Relaxed structures from a DFT study of interstitial N at the (011) twin boundary in C54 TiSi2

They can include metastable forms and reference structures, such as a clean host or a free molecule. Learned potentials proposed many of the starting structures, and made any amorphous part.

A periodic cell (NSi128Ti64), relaxed in r2SCAN with the first 40 atoms held:
193
Lattice="9.5577 5.9227 0 -9.5577 5.9227 0 0 0 23.9105" pbc="T T T"
Ti -0.637 1.711 0
Ti -4.143 4.672 0
Ti 0.637 4.673 0
Ti 5.416 4.672 0
Ti -5.416 7.634 0
Ti -0.637 7.634 0
Ti 4.142 7.634 0
Ti 0.637 10.595 0
Si -3 2.649 1.154
Si 1.779 2.649 1.154
Si -6.558 5.611 1.154
Si -1.779 5.611 1.154
Si 3 5.611 1.154
Si 7.779 5.611 1.154
Si -3 8.572 1.154
Si 1.779 8.572 1.154
Si 0.604 0.649 1.992
Si -5.383 3.61 1.992
Si -0.604 3.61 1.992
Si 4.175 3.611 1.992
Si -4.175 6.572 1.992
Si 0.604 6.572 1.992
Si 5.383 6.572 1.992
Si -0.604 9.533 1.992
Si 0.604 0.649 21.918
Si -5.383 3.61 21.918
Si -0.604 3.61 21.918
Si 4.175 3.611 21.918
Si -4.175 6.572 21.918
Si 0.604 6.572 21.918
Si 5.383 6.572 21.918
Si -0.604 9.533 21.918
Si -3 2.649 22.756
Si 1.779 2.649 22.756
Si -6.558 5.611 22.756
Si -1.779 5.611 22.756
Si 3 5.611 22.756
Si 7.779 5.611 22.756
Si -3 8.572 22.756
Si 1.779 8.572 22.756
Ti -1.777 1.574 3.024
Ti -3.001 4.534 3.023
Ti 1.778 4.534 3.021
Ti 6.556 4.533 3.022
Ti -6.557 7.495 3.02
Ti -1.779 7.496 3.024
Ti 3.001 7.496 3.021
Ti 1.777 10.454 3.019
Si 0.591 2.506 3.971
Si -5.37 5.466 3.97
Si -0.59 5.465 3.97
Si 4.187 5.468 3.97
Si -4.191 8.425 3.973
Si 0.589 8.428 3.97
Si 5.371 8.426 3.969
Si -0.591 11.385 3.966
Si -1.787 3.517 5.015
Si 2.993 3.514 5.008
Si -7.774 6.469 5.005
Si -2.992 6.476 5.014
Si 1.785 6.481 5.008
Si 6.566 6.478 5.011
Si -1.788 9.438 5.011
Si 2.99 9.436 5.004
Ti -0.603 1.465 5.955
Ti -4.184 4.436 5.965
Ti 0.595 4.445 5.97
Ti 5.379 4.438 5.961
Ti -5.379 7.393 5.969
Ti -0.602 7.399 5.963
Ti 4.184 7.405 5.962
Ti 0.59 10.36 5.965
Si -2.99 2.398 6.92
Si 1.769 2.385 6.887
Si -6.573 5.343 6.904
Si -1.793 5.359 6.923
Si 2.998 5.375 6.903
Si 7.765 5.351 6.921
Si -2.986 8.311 6.914
Si 1.786 8.326 6.911
Si -0.609 3.408 7.948
Si 4.187 3.401 7.921
Si 5.379 6.372 7.944
Si 0.575 0.44 7.964
Si -5.363 3.413 7.964
Si -4.186 6.364 7.967
Si 0.584 6.393 7.962
Si -0.598 9.329 7.964
Ti 1.761 4.356 8.834
Ti -6.565 7.257 8.847
Ti -1.777 1.376 8.917
Ti -2.996 4.336 8.926
Ti 6.553 4.337 8.914
Ti -1.783 7.296 8.929
Ti 2.992 7.32 8.907
Ti 1.778 10.254 8.913
Si 0.602 2.275 9.87
Si -0.582 5.245 9.95
Si 4.214 5.36 9.944
Si -4.153 8.194 9.943
Si -5.392 5.262 9.963
Si 0.602 8.215 9.955
Si 5.383 8.225 9.953
Si -0.605 11.175 9.954
Si 3.21 3.3 10.469
Si -1.76 3.251 10.797
Si -7.784 6.197 10.783
Si -2.992 6.204 10.803
Si 1.786 6.211 10.795
Si 6.581 6.23 10.803
Si -1.784 9.183 10.801
Si 2.993 9.185 10.803
Ti -0.621 1.236 11.956
N 2.479 2.928 11.957
Ti 0.762 4.087 11.956
Ti -4.148 4.185 11.955
Ti 5.423 4.226 11.955
Ti -5.541 7.239 11.956
Ti -0.625 7.163 11.956
Ti 4.147 7.158 11.957
Ti 0.625 10.105 11.955
Si -1.757 3.253 13.115
Si -7.784 6.196 13.128
Si -2.992 6.203 13.107
Si 1.785 6.21 13.117
Si 6.58 6.229 13.11
Si -1.784 9.184 13.11
Si 2.994 9.186 13.108
Si 3.211 3.301 13.443
Si -5.392 5.263 13.946
Si 0.604 2.274 14.042
Si -0.582 5.248 13.96
Si 4.214 5.362 13.967
Si -4.153 8.193 13.968
Si 0.603 8.216 13.955
Si 5.385 8.226 13.957
Si -0.607 11.175 13.956
Ti -1.776 1.378 14.992
Ti -2.996 4.337 14.985
Ti 6.552 4.335 14.998
Ti -1.784 7.298 14.98
Ti 2.992 7.322 15.003
Ti 1.778 10.253 14.998
Ti 1.761 4.356 15.078
Ti -6.565 7.257 15.063
Si 0.575 0.441 15.946
Si -5.363 3.413 15.947
Si -4.187 6.364 15.944
Si -0.597 9.328 15.946
Si -0.609 3.408 15.963
Si 4.185 3.4 15.99
Si 0.583 6.393 15.95
Si 5.38 6.37 15.969
Si -2.991 2.399 16.988
Si 1.769 2.385 17.023
Si -6.572 5.343 17.006
Si -1.793 5.359 16.988
Si 2.998 5.374 17.009
Si 7.766 5.351 16.989
Si -2.986 8.312 16.996
Si 1.786 8.327 16.999
Ti -4.183 4.438 17.944
Ti 0.596 4.447 17.939
Ti 5.38 4.44 17.949
Ti -5.379 7.392 17.942
Ti 4.184 7.403 17.95
Ti 0.59 10.361 17.945
Ti -0.602 1.465 17.956
Ti -0.601 7.398 17.95
Si -1.787 3.517 18.896
Si 2.993 3.515 18.902
Si -7.774 6.47 18.905
Si -2.993 6.477 18.896
Si 1.785 6.483 18.901
Si 6.566 6.481 18.897
Si -1.787 9.438 18.9
Si 2.99 9.434 18.907
Si 0.591 2.508 19.938
Si -5.371 5.465 19.939
Si -0.589 5.466 19.939
Si 4.189 5.469 19.939
Si -4.191 8.427 19.938
Si 0.589 8.428 19.942
Si 5.371 8.427 19.941
Si -0.591 11.386 19.943
Ti -1.777 1.574 20.885
Ti -3.001 4.533 20.888
Ti 1.778 4.534 20.891
Ti 6.556 4.533 20.889
Ti -6.556 7.496 20.89
Ti -1.778 7.496 20.885
Ti 3.001 7.497 20.889
Ti 1.777 10.454 20.893

A periodic cell (NSi128Ti64), relaxed in r2SCAN with the first 40 atoms held:
193
Lattice="9.5577 5.9227 0 -9.5577 5.9227 0 0 0 23.9105" pbc="T T T"
Ti -0.637 1.711 0
Ti -4.143 4.672 0
Ti 0.637 4.673 0
Ti 5.416 4.672 0
Ti -5.416 7.634 0
Ti -0.637 7.634 0
Ti 4.142 7.634 0
Ti 0.637 10.595 0
Si -3 2.649 1.154
Si 1.779 2.649 1.154
Si -6.558 5.611 1.154
Si -1.779 5.611 1.154
Si 3 5.611 1.154
Si 7.779 5.611 1.154
Si -3 8.572 1.154
Si 1.779 8.572 1.154
Si 0.604 0.649 1.992
Si -5.383 3.61 1.992
Si -0.604 3.61 1.992
Si 4.175 3.611 1.992
Si -4.175 6.572 1.992
Si 0.604 6.572 1.992
Si 5.383 6.572 1.992
Si -0.604 9.533 1.992
Si 0.604 0.649 21.918
Si -5.383 3.61 21.918
Si -0.604 3.61 21.918
Si 4.175 3.611 21.918
Si -4.175 6.572 21.918
Si 0.604 6.572 21.918
Si 5.383 6.572 21.918
Si -0.604 9.533 21.918
Si -3 2.649 22.756
Si 1.779 2.649 22.756
Si -6.558 5.611 22.756
Si -1.779 5.611 22.756
Si 3 5.611 22.756
Si 7.779 5.611 22.756
Si -3 8.572 22.756
Si 1.779 8.572 22.756
Ti -1.782 1.571 3.025
Ti -3.005 4.53 3.022
Ti 1.774 4.53 3.023
Ti 6.553 4.53 3.021
Ti -6.561 7.493 3.025
Ti -1.782 7.494 3.025
Ti 2.997 7.492 3.023
Ti 1.774 10.453 3.022
Si 0.584 2.5 3.975
Si -5.378 5.459 3.97
Si -0.596 5.459 3.971
Si 4.182 5.457 3.969
Si -4.195 8.423 3.975
Si 0.584 8.424 3.974
Si 5.364 8.421 3.973
Si -0.596 11.383 3.971
Si -1.796 3.509 5.016
Si 2.982 3.511 5.016
Si -7.781 6.47 5.013
Si -3.001 6.468 5.011
Si 1.776 6.471 5.011
Si 6.557 6.468 5.012
Si -1.796 9.435 5.012
Si 2.982 9.428 5.01
Ti -0.609 1.464 5.966
Ti -4.193 4.425 5.962
Ti 0.585 4.43 5.971
Ti 5.363 4.43 5.971
Ti -5.388 7.389 5.966
Ti -0.61 7.391 5.962
Ti 4.171 7.386 5.961
Ti 0.584 10.353 5.97
Si -3.005 2.381 6.916
Si 1.771 2.381 6.921
Si -6.58 5.341 6.914
Si -1.802 5.35 6.916
Si 7.752 5.348 6.922
Si 2.978 5.352 6.917
Si -3 8.312 6.915
Si 1.773 8.308 6.914
Si -5.386 3.382 7.947
Si -4.191 6.355 7.946
Si 0.565 0.432 7.967
Si -0.617 3.395 7.956
Si 4.164 3.393 7.957
Si 0.568 6.374 7.961
Si 5.351 6.357 7.961
Si -0.614 9.321 7.961
Ti -1.806 1.363 8.921
Ti -3.016 4.321 8.904
Ti 1.749 4.342 8.896
Ti 6.533 4.322 8.915
Ti -6.581 7.269 8.906
Ti -1.8 7.292 8.916
Ti 2.979 7.287 8.911
Ti 1.754 10.242 8.908
Si 0.568 2.306 9.939
Si -5.396 5.171 9.852
Si -0.62 5.253 9.936
Si 4.169 5.256 9.945
Si -4.195 8.194 9.909
Si 0.574 8.21 9.943
Si 5.358 8.209 9.946
Si -0.648 11.161 9.949
Si 2.967 3.275 10.72
Si -1.801 3.255 10.788
Si -7.863 6.209 10.765
Si -3.007 6.209 10.792
Si 1.764 6.216 10.791
Si 6.523 6.204 10.8
Si -1.824 9.169 10.809
Si 2.956 9.164 10.791
Ti -5.488 6.986 11.808
Ti -0.652 1.229 11.946
Ti -4.165 4.199 11.93
Ti 0.611 4.199 11.928
Ti 0.599 10.108 11.945
Ti 5.339 4.135 12.01
Ti -0.647 7.153 11.952
Ti 4.126 7.166 11.95
Si 2.955 3.545 13.03
Si -1.791 3.263 13.093
Si -2.877 6.097 13.101
Si -7.804 6.187 13.093
Si 1.765 6.233 13.105
Si 6.548 6.225 13.096
N -5.236 8.326 13.149
Si -1.784 9.213 13.122
Si 2.97 9.18 13.096
Si 0.631 2.31 13.912
Si 5.37 8.227 13.936
Si -5.384 5.201 13.967
Si -0.588 5.241 13.964
Si 4.211 5.356 14.014
Si 0.587 8.229 13.951
Si -0.602 11.193 13.953
Si -4.02 8.216 14.362
Ti -6.502 7.352 14.906
Ti -1.781 1.386 14.976
Ti -2.991 4.299 15.007
Ti 1.782 4.36 15.007
Ti 6.581 4.412 15.035
Ti -1.789 7.295 14.97
Ti 2.98 7.324 14.989
Ti 1.777 10.256 14.99
Si 0.602 0.459 15.926
Si -5.373 3.405 15.948
Si -0.576 3.401 15.936
Si -4.191 6.328 15.939
Si 0.587 6.385 15.94
Si -0.588 9.342 15.937
Si 4.168 3.488 16.003
Si 5.366 6.402 15.989
Si -2.974 2.404 16.995
Si 1.81 2.392 16.967
Si -1.776 5.35 16.985
Si -6.564 5.372 16.973
Si 2.982 5.404 17.002
Si 7.785 5.375 17.009
Si -2.974 8.324 17.018
Si 1.784 8.328 16.994
Ti -0.577 1.484 17.935
Ti -4.18 4.443 17.935
Ti 0.607 4.441 17.929
Ti -5.365 7.401 17.945
Ti -0.6 7.403 17.942
Ti 0.604 10.376 17.932
Ti 5.388 4.462 17.962
Ti 4.184 7.416 17.962
Si -1.777 3.518 18.899
Si 2.996 3.522 18.892
Si -7.759 6.492 18.886
Si -2.985 6.479 18.893
Si 1.776 6.488 18.903
Si 6.576 6.497 18.902
Si -1.771 9.452 18.902
Si 2.992 9.451 18.896
Si 0.596 2.51 19.935
Si -5.363 5.473 19.934
Si -0.583 5.469 19.933
Si 4.189 5.474 19.943
Si -4.184 8.432 19.939
Si 0.589 8.439 19.934
Si 5.376 8.437 19.944
Si -0.58 11.4 19.934
Ti -1.771 1.579 20.888
Ti -2.996 4.538 20.886
Ti 1.781 4.535 20.887
Ti 6.561 4.538 20.888
Ti -6.552 7.5 20.883
Ti -1.775 7.498 20.885
Ti 3.002 7.504 20.884
Ti 1.782 10.461 20.886

A periodic cell (NSi128Ti64), relaxed in r2SCAN with the first 40 atoms held:
193
Lattice="9.5577 5.9227 0 -9.5577 5.9227 0 0 0 23.9105" pbc="T T T"
Ti -0.637 1.711 0
Ti -4.143 4.672 0
Ti 0.637 4.673 0
Ti 5.416 4.672 0
Ti -5.416 7.634 0
Ti -0.637 7.634 0
Ti 4.142 7.634 0
Ti 0.637 10.595 0
Si -3 2.649 1.154
Si 1.779 2.649 1.154
Si -6.558 5.611 1.154
Si -1.779 5.611 1.154
Si 3 5.611 1.154
Si 7.779 5.611 1.154
Si -3 8.572 1.154
Si 1.779 8.572 1.154
Si 0.604 0.649 1.992
Si -5.383 3.61 1.992
Si -0.604 3.61 1.992
Si 4.175 3.611 1.992
Si -4.175 6.572 1.992
Si 0.604 6.572 1.992
Si 5.383 6.572 1.992
Si -0.604 9.533 1.992
Si 0.604 0.649 21.918
Si -5.383 3.61 21.918
Si -0.604 3.61 21.918
Si 4.175 3.611 21.918
Si -4.175 6.572 21.918
Si 0.604 6.572 21.918
Si 5.383 6.572 21.918
Si -0.604 9.533 21.918
Si -3 2.649 22.756
Si 1.779 2.649 22.756
Si -6.558 5.611 22.756
Si -1.779 5.611 22.756
Si 3 5.611 22.756
Si 7.779 5.611 22.756
Si -3 8.572 22.756
Si 1.779 8.572 22.756
Ti -1.781 1.572 3.022
Ti -3.011 4.545 3.005
Ti 1.776 4.533 3.035
Ti 6.56 4.534 3.028
Ti -6.568 7.498 3.031
Ti -1.777 7.512 3.012
Ti 3.01 7.497 3.026
Ti 1.777 10.465 3.033
Si 0.583 2.493 3.99
Si -5.377 5.472 3.96
Si -0.585 5.513 3.961
Si 4.186 5.455 3.981
Si -4.203 8.436 3.973
Si 0.597 8.433 3.967
Si 5.363 8.426 3.961
Si -0.592 11.398 3.992
Si -1.769 3.586 4.947
Si 2.992 3.507 5.026
Si 6.578 6.449 5.031
Si -7.773 6.482 5.043
Si -2.994 6.504 4.978
Si 1.802 6.497 5.021
Si -1.787 9.439 5.019
Si 2.997 9.441 5.023
Ti -4.192 4.483 5.942
Ti 0.618 4.475 5.929
Ti 5.375 4.413 5.979
Ti -5.369 7.391 5.987
Ti -0.573 7.426 5.969
Ti 4.19 7.379 5.983
Ti 0.602 10.345 5.979
Ti -0.635 1.529 6.057
Si -3.11 2.39 6.661
Si -6.562 5.345 6.94
Si 2.997 5.329 6.932
Si 7.776 5.297 6.926
Si -1.799 5.434 6.856
Si -2.981 8.306 6.945
Si 1.812 8.312 6.936
Si 1.781 2.397 6.955
N -1.762 2.61 7.735
Si 0.616 0.404 8.011
Si -5.347 3.387 7.968
Si 4.209 3.39 7.996
Si -0.454 3.719 8.005
Si -4.176 6.346 7.996
Si 5.349 6.323 7.994
Si 0.619 6.389 7.981
Si -0.567 9.314 7.988
Ti -2.94 4.255 8.873
Ti -6.538 7.275 8.942
Ti -1.762 7.284 8.941
Ti 3.009 7.281 8.943
Ti 1.804 10.233 8.944
Ti 1.794 4.321 8.96
Ti 6.577 4.313 8.959
Ti -1.759 1.26 9.054
Si 0.648 2.271 10.02
Si -5.363 5.226 9.968
Si -0.588 5.229 9.995
Si 4.183 5.232 9.993
Si -4.159 8.19 9.976
Si 0.619 8.195 9.989
Si 5.384 8.177 10.002
Si -0.562 11.088 10.011
Si 3.012 3.234 10.833
Si -7.748 6.184 10.825
Si -2.978 6.18 10.804
Si 1.802 6.204 10.832
Si -1.78 9.136 10.837
Si 3.016 9.161 10.829
Si -1.78 3.252 10.869
Si 6.531 6.163 10.883
Ti -0.624 1.2 11.988
Ti 5.418 4.149 11.993
Ti -4.132 4.177 11.982
Ti 0.655 4.184 11.994
Ti -5.397 7.127 11.972
Ti -0.625 7.129 11.981
Ti 4.152 7.136 11.986
Ti 0.66 10.083 11.997
Si 3.013 3.234 13.137
Si -7.766 6.197 13.133
Si -2.985 6.198 13.126
Si 1.793 6.202 13.139
Si -1.764 9.157 13.139
Si 3.016 9.165 13.136
Si -1.754 3.24 13.153
Si 6.55 6.183 13.168
Si 0.616 2.273 13.974
Si -5.371 5.241 13.971
Si -0.594 5.245 13.979
Si 4.178 5.236 13.979
Si -4.168 8.189 13.977
Si 0.613 8.195 13.98
Si 5.39 8.206 13.976
Si -0.596 11.159 13.976
Ti -1.769 1.358 15.004
Ti -2.995 4.319 15.005
Ti 1.783 4.316 15.004
Ti 6.562 4.307 15.01
Ti -6.549 7.279 15.004
Ti -1.772 7.279 15.004
Ti 3.009 7.282 15.007
Ti 1.785 10.239 15.002
Si 0.598 0.426 15.955
Si -5.363 3.39 15.955
Si -0.584 3.389 15.956
Si 4.193 3.386 15.955
Si -4.183 6.349 15.955
Si 5.375 6.346 15.956
Si 0.599 6.35 15.957
Si -0.585 9.308 15.957
Si -2.987 2.38 16.994
Si 1.792 2.38 16.995
Si -6.561 5.34 16.996
Si -1.782 5.34 16.997
Si 2.996 5.338 16.997
Si 7.777 5.338 16.996
Si -2.987 8.301 16.997
Si 1.792 8.304 16.995
Ti -0.592 1.46 17.947
Ti -4.178 4.425 17.946
Ti 0.601 4.426 17.945
Ti 5.38 4.425 17.945
Ti -5.371 7.382 17.948
Ti -0.592 7.381 17.949
Ti 4.186 7.383 17.948
Ti 0.601 10.348 17.946
Si -1.783 3.504 18.899
Si 2.995 3.505 18.899
Si -7.767 6.468 18.898
Si -2.988 6.467 18.898
Si 1.79 6.468 18.898
Si 6.57 6.468 18.896
Si -1.782 9.427 18.9
Si 2.996 9.428 18.9
Si 0.593 2.497 19.939
Si -5.367 5.458 19.939
Si -0.588 5.457 19.939
Si 4.191 5.458 19.938
Si -4.185 8.419 19.939
Si 0.594 8.419 19.94
Si 5.372 8.419 19.94
Si -0.588 11.381 19.939
Ti -1.776 1.569 20.887
Ti -2.999 4.527 20.889
Ti 1.78 4.528 20.889
Ti 6.559 4.528 20.89
Ti -6.554 7.492 20.889
Ti -1.776 7.491 20.888
Ti 3.003 7.491 20.888
Ti 1.78 10.451 20.89

A periodic cell (NSi128Ti64), relaxed in r2SCAN with the first 40 atoms held:
193
Lattice="9.5577 5.9227 0 -9.5577 5.9227 0 0 0 23.9105" pbc="T T T"
Ti -0.637 1.711 0
Ti -4.143 4.672 0
Ti 0.637 4.673 0
Ti 5.416 4.672 0
Ti -5.416 7.634 0
Ti -0.637 7.634 0
Ti 4.142 7.634 0
Ti 0.637 10.595 0
Si -3 2.649 1.154
Si 1.779 2.649 1.154
Si -6.558 5.611 1.154
Si -1.779 5.611 1.154
Si 3 5.611 1.154
Si 7.779 5.611 1.154
Si -3 8.572 1.154
Si 1.779 8.572 1.154
Si 0.604 0.649 1.992
Si -5.383 3.61 1.992
Si -0.604 3.61 1.992
Si 4.175 3.611 1.992
Si -4.175 6.572 1.992
Si 0.604 6.572 1.992
Si 5.383 6.572 1.992
Si -0.604 9.533 1.992
Si 0.604 0.649 21.918
Si -5.383 3.61 21.918
Si -0.604 3.61 21.918
Si 4.175 3.611 21.918
Si -4.175 6.572 21.918
Si 0.604 6.572 21.918
Si 5.383 6.572 21.918
Si -0.604 9.533 21.918
Si -3 2.649 22.756
Si 1.779 2.649 22.756
Si -6.558 5.611 22.756
Si -1.779 5.611 22.756
Si 3 5.611 22.756
Si 7.779 5.611 22.756
Si -3 8.572 22.756
Si 1.779 8.572 22.756
Ti -1.777 1.578 3.027
Ti -3 4.541 3.024
Ti 1.782 4.538 3.028
Ti 6.559 4.537 3.025
Ti -6.555 7.501 3.026
Ti -1.775 7.501 3.022
Ti 3.005 7.499 3.022
Ti 1.779 10.46 3.031
Si 0.594 2.511 3.976
Si -5.366 5.475 3.972
Si -0.586 5.477 3.969
Si 4.196 5.471 3.975
Si -4.187 8.434 3.976
Si 0.595 8.428 3.971
Si 5.368 8.436 3.973
Si -0.59 11.395 3.975
Si -1.778 3.537 5.007
Si 3.004 3.526 5.014
Si -7.769 6.488 5.019
Si -2.987 6.491 5.009
Si 1.797 6.488 5.014
Si 6.564 6.484 5.016
Si -1.788 9.443 5.015
Si 3 9.444 5.017
Ti -0.596 1.494 5.975
Ti 5.381 4.445 5.979
Ti -4.183 4.46 5.97
Ti 0.609 4.454 5.959
Ti -5.366 7.413 5.977
Ti -0.588 7.409 5.974
Ti 4.19 7.4 5.974
Ti 0.606 10.359 5.954
Si -3.01 2.419 6.871
Si 1.807 2.417 6.929
Si 7.773 5.347 6.89
Si -6.563 5.368 6.92
Si -1.786 5.376 6.913
Si 2.996 5.363 6.923
Si -2.983 8.334 6.942
Si 1.801 8.32 6.921
Si 0.643 0.459 7.933
Si -0.583 9.334 7.943
Si -5.375 3.421 7.955
Si 4.202 3.427 7.984
Si -0.562 3.478 7.952
Si -4.185 6.384 7.975
Si 0.604 6.376 7.968
Si 5.364 6.394 7.989
Ti -1.797 1.487 8.879
Ti 1.793 4.345 8.928
Ti -2.998 4.357 8.91
Ti -6.548 7.311 8.937
Ti -1.77 7.284 8.921
Ti 2.998 7.308 8.936
Ti 1.782 10.261 8.917
Ti 6.626 4.389 8.996
Si 0.611 2.335 9.945
Si -5.374 5.263 9.959
Si -0.584 5.272 9.968
Si 4.151 5.255 9.979
Si -4.184 8.228 9.957
Si 0.615 8.177 9.98
Si 5.359 8.267 9.959
Si -0.438 10.757 9.973
N 7.904 6.02 10.195
Si -1.787 3.323 10.821
Si 2.989 3.257 10.82
Si -7.82 6.216 10.797
Si -2.999 6.221 10.81
Si 1.797 6.213 10.828
Si 2.995 9.199 10.825
Si 6.318 6.241 10.866
Si -1.858 9.03 10.885
Ti -0.69 1.198 11.883
Ti -4.154 4.203 11.972
Ti 0.625 4.198 11.972
Ti 5.393 4.162 12.001
Ti -0.62 7.11 11.998
Ti -5.42 7.151 11.961
Ti 4.123 7.176 11.986
Ti 0.683 10.029 12.043
Si -1.78 3.252 13.117
Si 2.997 3.252 13.124
Si -7.788 6.208 13.108
Si -2.996 6.213 13.124
Si 1.779 6.2 13.137
Si 3.014 9.184 13.139
Si 6.515 6.198 13.168
Si -1.758 9.15 13.166
Si 0.581 2.272 13.94
Si -0.621 11.179 13.946
Si -0.608 5.237 13.978
Si -5.387 5.263 13.965
Si 4.16 5.25 13.98
Si -4.184 8.198 13.973
Si 0.6 8.178 14.006
Si 5.375 8.218 13.973
Ti -1.788 1.366 14.995
Ti -3.007 4.327 14.998
Ti 1.765 4.311 14.998
Ti 6.544 4.315 15.007
Ti -6.573 7.29 14.988
Ti -1.785 7.273 15.015
Ti 2.995 7.289 15.004
Ti 1.765 10.25 14.993
Si 0.576 0.436 15.942
Si -5.379 3.397 15.952
Si -0.598 3.389 15.95
Si 4.177 3.387 15.953
Si 0.588 6.348 15.957
Si -4.201 6.355 15.951
Si 5.36 6.354 15.957
Si -0.603 9.31 15.958
Si -3 2.385 16.991
Si 1.777 2.379 16.99
Si -6.576 5.347 16.988
Si -1.794 5.339 16.996
Si 2.983 5.341 16.993
Si 7.762 5.345 16.991
Si -3.002 8.304 16.997
Si 1.779 8.307 16.994
Ti -0.603 1.462 17.943
Ti -4.19 4.43 17.941
Ti 0.59 4.425 17.944
Ti 5.368 4.429 17.941
Ti -5.383 7.384 17.947
Ti -0.603 7.383 17.947
Ti 4.175 7.386 17.947
Ti 0.59 10.354 17.94
Si -1.792 3.506 18.897
Si 2.986 3.507 18.896
Si -7.776 6.471 18.895
Si -2.997 6.468 18.897
Si 1.782 6.469 18.896
Si 6.562 6.47 18.896
Si -1.791 9.432 18.896
Si 2.987 9.433 18.895
Si 0.587 2.498 19.937
Si -5.372 5.459 19.939
Si -0.594 5.459 19.939
Si 4.185 5.459 19.938
Si -4.192 8.423 19.937
Si 0.587 8.423 19.936
Si 5.366 8.422 19.937
Si -0.593 11.382 19.938
Ti -1.78 1.57 20.887
Ti -3.003 4.528 20.89
Ti 1.775 4.529 20.889
Ti 6.555 4.529 20.889
Ti -6.559 7.493 20.886
Ti -1.78 7.493 20.886
Ti 2.999 7.493 20.885
Ti 1.776 10.451 20.889
